Relaxed structures: P63/mmc Pt2B(0001) on P63/mmc Co(0001)

3 cells of Pt2B(0001) on 4 of Co(0001), with [01-10] along [11-20]; the film is strained by −2.6% and −2.6% in the plane and +3.2% along its normal. The learned potential PET-MAD placed the film on the substrate, for up to three pairs of terminations. DFT then relaxed up to 6 Å on each side of the interface, with the rest of the substrate held and the rest of the film rigid, and the same atoms of each slab alone.

The interface (9 B, 24 Co and 18 Pt atoms), relaxed in r2SCAN+rVV10:
51
Lattice="4.9325 0 0 -2.4663 4.2717 0 0 0 40.32" pbc="T T F"
Co 0 1.424 7.271
Co 2.466 1.424 7.271
Co -1.233 3.56 7.271
Co 1.233 3.56 7.271
Co 1.233 0.712 9.272
Co 3.699 0.712 9.272
Co 0 2.848 9.272
Co 2.466 2.848 9.272
Co 0 1.424 11.273
Co 2.466 1.424 11.273
Co -1.233 3.56 11.273
Co 1.233 3.56 11.273
Co 1.239 0.708 13.242
Co 3.705 0.712 13.237
Co 0.01 2.848 13.235
Co 2.471 2.848 13.235
Co -0.005 1.437 15.295
Co 2.458 1.436 15.3
Co -1.231 3.554 15.296
Co 1.239 3.581 15.31
Co 1.224 0.698 17.183
Co 3.695 0.771 17.268
Co 2.474 2.85 17.288
Co 0.031 2.857 17.268
Pt 1.342 3.774 19.547
Pt -1.134 2.366 19.559
Pt 1.346 0.947 19.666
B 2.994 0.938 21.034
B 0.512 2.366 21.041
B -1.946 3.793 21.027
Pt -1.125 2.372 22.412
Pt 1.347 3.793 22.405
Pt 1.347 0.949 22.468
Pt 2.967 0.937 24.858
Pt 0.501 2.361 24.858
Pt -1.965 3.785 24.858
B 1.323 0.937 26.296
B -1.143 2.361 26.296
B 1.323 3.784 26.296
Pt 2.967 0.937 27.733
Pt 0.501 2.361 27.733
Pt -1.965 3.784 27.733
Pt 1.326 0.937 30.164
Pt -1.14 2.361 30.164
Pt 1.326 3.785 30.164
B 2.971 0.933 31.657
B 0.504 2.357 31.657
B -1.962 3.781 31.657
Pt 1.324 0.928 33.06
Pt -1.142 2.352 33.06
Pt 1.324 3.776 33.06

The strained slab of P63/mmc Pt2B(0001) alone (9 B and 18 Pt atoms), relaxed in r2SCAN+rVV10:
27
Lattice="4.9325 0 0 -2.4663 4.2717 0 0 0 26.88" pbc="T T F"
Pt 1.329 0.945 6.659
Pt -1.137 2.369 6.659
Pt 1.329 3.793 6.658
B 2.973 0.949 8.086
B 0.506 2.373 8.086
B -1.96 3.797 8.086
Pt 1.331 0.959 9.563
Pt -1.136 2.383 9.563
Pt 1.331 3.807 9.563
Pt 2.971 0.955 12.003
Pt 0.505 2.379 12.003
Pt -1.962 3.803 12.003
B 1.327 0.954 13.441
B -1.14 2.378 13.441
B 1.326 3.802 13.441
Pt 2.971 0.954 14.878
Pt 0.505 2.378 14.878
Pt -1.961 3.802 14.878
Pt 1.33 0.955 17.309
Pt -1.136 2.379 17.309
Pt 1.33 3.803 17.309
B 2.974 0.951 18.802
B 0.508 2.375 18.802
B -1.958 3.799 18.802
Pt 1.328 0.946 20.205
Pt -1.138 2.37 20.205
Pt 1.328 3.794 20.205
